Relaxed structures from a DFT study of CHCHCH adsorbed on Al/Ir-terminated IrAl(110)

They can include metastable forms and reference structures, such as a clean host or a free molecule. Learned potentials proposed many of the starting structures, and made any amorphous part.

A slab (Al32C3H3Ir32), relaxed in rev-vdW-DF2 with the first 32 atoms held:
70
Lattice="10.4141 0 0 -3.4714 9.8185 0 0 0 22.5" pbc="T T F"
Ir 0.868 1.227 6
Al 3.471 1.227 6
Ir 6.075 1.227 6
Al 8.678 1.227 6
Al 0 3.682 6
Ir 2.603 3.682 6
Al 5.207 3.682 6
Ir 7.81 3.682 6
Ir -0.868 6.136 6
Al 1.736 6.136 6
Ir 4.339 6.136 6
Al 6.943 6.136 6
Al -1.736 8.591 6
Ir 0.868 8.591 6
Al 3.471 8.591 6
Ir 6.075 8.591 6
Al 0 0 8.126
Ir 2.603 0 8.126
Al 5.207 0 8.126
Ir 7.81 0 8.126
Ir -0.868 2.455 8.126
Al 1.736 2.455 8.126
Ir 4.339 2.455 8.126
Al 6.943 2.455 8.126
Al -1.736 4.909 8.126
Ir 0.868 4.909 8.126
Al 3.471 4.909 8.126
Ir 6.075 4.909 8.126
Ir -2.603 7.364 8.126
Al 0 7.364 8.126
Ir 2.603 7.364 8.126
Al 5.207 7.364 8.126
Ir 6.109 1.194 10.213
Ir 0.834 1.261 10.213
Ir 2.606 3.685 10.197
Ir 7.853 3.661 10.213
Ir -0.866 6.14 10.197
Ir 4.338 6.133 10.197
Ir 0.865 8.588 10.197
Ir 6.032 8.612 10.213
Al 3.472 1.227 10.261
Al 8.679 1.227 10.319
Al 0.017 3.706 10.294
Al 5.219 3.674 10.274
Al 1.736 6.136 10.258
Al 6.943 6.136 10.261
Al -1.747 8.599 10.274
Al 3.454 8.567 10.294
Ir 2.606 0.018 12.271
Ir 4.338 2.436 12.271
Ir 0.896 4.948 12.285
Ir 6.092 4.917 12.271
Ir 2.576 7.324 12.285
Ir 7.794 7.355 12.271
Ir 7.819 0.011 12.429
Ir 9.538 2.443 12.429
Al 1.747 2.476 12.491
Al 6.908 2.479 12.469
Al -1.72 4.927 12.491
Al 3.496 4.891 12.535
Al 5.191 7.346 12.491
Al -0.025 7.381 12.535
Al -3.436 9.793 12.467
Al 1.724 9.797 12.491
C 7.962 0.222 14.408
C 9.388 2.237 14.409
C 8.673 1.23 15.069
H -0.516 2.959 15.059
H 3.979 9.319 15.059
H 8.669 1.233 16.167

A slab (Al32C3H3Ir32), relaxed in rev-vdW-DF2 with the first 32 atoms held:
70
Lattice="10.4141 0 0 -3.4714 9.8185 0 0 0 22.5" pbc="T T F"
Ir 0.868 1.227 6
Al 3.471 1.227 6
Ir 6.075 1.227 6
Al 8.678 1.227 6
Al 0 3.682 6
Ir 2.603 3.682 6
Al 5.207 3.682 6
Ir 7.81 3.682 6
Ir -0.868 6.136 6
Al 1.736 6.136 6
Ir 4.339 6.136 6
Al 6.943 6.136 6
Al -1.736 8.591 6
Ir 0.868 8.591 6
Al 3.471 8.591 6
Ir 6.075 8.591 6
Al 0 0 8.126
Ir 2.603 0 8.126
Al 5.207 0 8.126
Ir 7.81 0 8.126
Ir -0.868 2.455 8.126
Al 1.736 2.455 8.126
Ir 4.339 2.455 8.126
Al 6.943 2.455 8.126
Al -1.736 4.909 8.126
Ir 0.868 4.909 8.126
Al 3.471 4.909 8.126
Ir 6.075 4.909 8.126
Ir -2.603 7.364 8.126
Al 0 7.364 8.126
Ir 2.603 7.364 8.126
Al 5.207 7.364 8.126
Ir 0.866 1.224 10.197
Ir 6.077 1.231 10.197
Ir 2.561 3.703 10.214
Ir 7.808 3.679 10.197
Ir -0.834 6.103 10.213
Ir 4.305 6.17 10.213
Ir 0.911 8.57 10.214
Ir 6.078 8.594 10.197
Al 3.471 1.228 10.261
Al 8.678 1.227 10.258
Al -0.017 3.658 10.294
Al 5.196 3.69 10.275
Al 1.736 6.136 10.319
Al 6.943 6.136 10.261
Al -1.724 8.583 10.275
Al 3.489 8.615 10.294
Ir 2.621 0.008 12.27
Ir 7.839 0.04 12.286
Ir 4.321 2.446 12.271
Ir 9.518 2.415 12.286
Ir 6.078 4.929 12.271
Ir 7.808 7.344 12.271
Ir 0.877 4.921 12.43
Ir 2.594 7.352 12.429
Al 5.224 0.018 12.491
Al 1.719 2.437 12.491
Al 6.917 2.473 12.535
Al 3.507 4.885 12.469
Al 8.668 4.888 12.491
Al -0.036 7.388 12.468
Al 5.217 7.385 12.491
Al -3.446 9.8 12.535
C 1.022 5.131 14.41
C 2.452 7.142 14.409
H 0.508 4.411 15.06
C 1.737 6.136 15.07
H 2.966 7.862 15.059
H 1.737 6.137 16.169

A slab (Al32C3H3Ir32), relaxed in rev-vdW-DF2 with the first 32 atoms held:
70
Lattice="10.4141 0 0 -3.4714 9.8185 0 0 0 22.5" pbc="T T F"
Ir 0.868 1.227 6
Al 3.471 1.227 6
Ir 6.075 1.227 6
Al 8.678 1.227 6
Al 0 3.682 6
Ir 2.603 3.682 6
Al 5.207 3.682 6
Ir 7.81 3.682 6
Ir -0.868 6.136 6
Al 1.736 6.136 6
Ir 4.339 6.136 6
Al 6.943 6.136 6
Al -1.736 8.591 6
Ir 0.868 8.591 6
Al 3.471 8.591 6
Ir 6.075 8.591 6
Al 0 0 8.126
Ir 2.603 0 8.126
Al 5.207 0 8.126
Ir 7.81 0 8.126
Ir -0.868 2.455 8.126
Al 1.736 2.455 8.126
Ir 4.339 2.455 8.126
Al 6.943 2.455 8.126
Al -1.736 4.909 8.126
Ir 0.868 4.909 8.126
Al 3.471 4.909 8.126
Ir 6.075 4.909 8.126
Ir -2.603 7.364 8.126
Al 0 7.364 8.126
Ir 2.603 7.364 8.126
Al 5.207 7.364 8.126
Ir 0.904 1.205 10.235
Ir 6.066 1.237 10.192
Al -0.002 3.685 10.243
Ir 2.608 3.678 10.195
Ir 7.802 3.684 10.196
Ir -0.895 6.146 10.219
Ir 4.349 6.128 10.185
Al 3.472 8.594 10.234
Ir 6.091 8.579 10.206
Al 3.475 1.242 10.299
Al 8.668 1.238 10.273
Al 5.206 3.683 10.263
Al 1.722 6.14 10.28
Al 6.935 6.122 10.269
Al -1.725 8.575 10.293
Ir 0.834 8.611 10.256
Ir 2.68 7.366 12.239
Ir -0.869 2.517 12.265
Ir 4.362 2.492 12.291
Ir 0.865 4.868 12.263
Ir 6.071 4.896 12.276
Ir 4.302 9.788 12.26
Ir 2.524 0.016 12.43
Al 5.208 0.029 12.417
Al 10.273 0.104 12.387
Ir -2.544 7.391 12.372
Al 6.966 2.445 12.529
Al 1.747 2.477 12.521
Al -1.731 4.947 12.541
Al 3.461 4.92 12.514
Al 5.246 7.359 12.507
Al 0.097 7.214 12.736
C -2.421 8.73 13.934
C 0.047 8.657 14.112
H 7.114 9.185 14.445
C -1.197 9.177 14.551
H 0.92 9.055 14.653
H 2.217 0.094 15.363

A slab (Al32C3H3Ir32), relaxed in rev-vdW-DF2 with the first 32 atoms held:
70
Lattice="10.4141 0 0 -3.4714 9.8185 0 0 0 22.5" pbc="T T F"
Ir 0.868 1.227 6
Al 3.471 1.227 6
Ir 6.075 1.227 6
Al 8.678 1.227 6
Al 0 3.682 6
Ir 2.603 3.682 6
Al 5.207 3.682 6
Ir 7.81 3.682 6
Ir -0.868 6.136 6
Al 1.736 6.136 6
Ir 4.339 6.136 6
Al 6.943 6.136 6
Al -1.736 8.591 6
Ir 0.868 8.591 6
Al 3.471 8.591 6
Ir 6.075 8.591 6
Al 0 0 8.126
Ir 2.603 0 8.126
Al 5.207 0 8.126
Ir 7.81 0 8.126
Ir -0.868 2.455 8.126
Al 1.736 2.455 8.126
Ir 4.339 2.455 8.126
Al 6.943 2.455 8.126
Al -1.736 4.909 8.126
Ir 0.868 4.909 8.126
Al 3.471 4.909 8.126
Ir 6.075 4.909 8.126
Ir -2.603 7.364 8.126
Al 0 7.364 8.126
Ir 2.603 7.364 8.126
Al 5.207 7.364 8.126
Ir 0.902 1.194 10.213
Ir 6.041 1.261 10.214
Ir 2.646 3.661 10.213
Ir 7.813 3.685 10.197
Ir -0.87 6.133 10.197
Ir 4.341 6.14 10.197
Ir 0.825 8.612 10.214
Ir 6.072 8.588 10.197
Al 3.471 1.227 10.319
Al 8.678 1.227 10.261
Al 0.012 3.674 10.275
Al 5.224 3.706 10.295
Al 1.736 6.137 10.261
Al 6.943 6.136 10.258
Al -1.753 8.567 10.295
Al 3.46 8.599 10.275
Ir 7.813 0.019 12.271
Ir 9.544 2.435 12.271
Ir 0.886 4.918 12.271
Ir 6.103 4.949 12.286
Ir 7.782 7.324 12.286
Ir 2.586 7.355 12.271
Ir 2.612 0.012 12.429
Ir 4.331 2.442 12.429
Al 1.7 2.48 12.467
Al 6.954 2.476 12.492
Al -1.71 4.891 12.535
Al 3.488 4.927 12.49
Al -0.017 7.346 12.492
Al 5.181 7.382 12.535
Al 1.772 9.793 12.468
Al 6.932 9.796 12.49
C 2.752 0.224 14.409
C 4.177 2.24 14.409
C 3.462 1.234 15.069
H 4.688 2.962 15.06
H -1.23 9.321 15.06
H 3.462 1.235 16.168

A slab (Al32C3H3Ir32), relaxed in rev-vdW-DF2 with the first 32 atoms held:
70
Lattice="10.4141 0 0 -3.4714 9.8185 0 0 0 22.5" pbc="T T F"
Ir 0.868 1.227 6
Al 3.471 1.227 6
Ir 6.075 1.227 6
Al 8.678 1.227 6
Al 0 3.682 6
Ir 2.603 3.682 6
Al 5.207 3.682 6
Ir 7.81 3.682 6
Ir -0.868 6.136 6
Al 1.736 6.136 6
Ir 4.339 6.136 6
Al 6.943 6.136 6
Al -1.736 8.591 6
Ir 0.868 8.591 6
Al 3.471 8.591 6
Ir 6.075 8.591 6
Al 0 0 8.126
Ir 2.603 0 8.126
Al 5.207 0 8.126
Ir 7.81 0 8.126
Ir -0.868 2.455 8.126
Al 1.736 2.455 8.126
Ir 4.339 2.455 8.126
Al 6.943 2.455 8.126
Al -1.736 4.909 8.126
Ir 0.868 4.909 8.126
Al 3.471 4.909 8.126
Ir 6.075 4.909 8.126
Ir -2.603 7.364 8.126
Al 0 7.364 8.126
Ir 2.603 7.364 8.126
Al 5.207 7.364 8.126
Ir 0.871 1.235 10.196
Ir 6.125 1.189 10.224
Ir 2.603 3.682 10.197
Ir 7.81 3.683 10.204
Ir 4.335 6.13 10.196
Ir -0.918 6.175 10.225
Ir 0.868 8.591 10.205
Ir 6.075 8.592 10.226
Al 3.49 1.235 10.259
Al 8.691 1.237 10.288
Al 0.001 3.703 10.264
Al 5.206 3.662 10.264
Al 1.718 6.13 10.26
Al 6.93 6.128 10.287
Al -1.732 8.607 10.287
Al 3.469 8.576 10.287
Ir 2.639 0.042 12.274
Ir 4.342 2.447 12.277
Ir -0.847 2.502 12.281
Ir 0.866 4.918 12.277
Ir 6.054 4.866 12.28
Ir 2.572 7.325 12.276
Al 0.077 0.076 12.44
Al 5.135 7.293 12.438
Ir 7.781 7.371 12.396
Ir 4.372 9.816 12.395
Al 5.232 0 12.514
Al 6.938 2.45 12.501
Al -1.732 4.918 12.504
Al -0.021 7.366 12.511
Al 1.756 2.49 12.555
Al 3.452 4.875 12.554
C 6.912 7.638 14.202
C 5.278 9.595 14.19
C 6.102 8.624 14.795
H 8.422 0.545 14.901
H 7.255 6.888 14.927
H 6.115 8.641 15.895
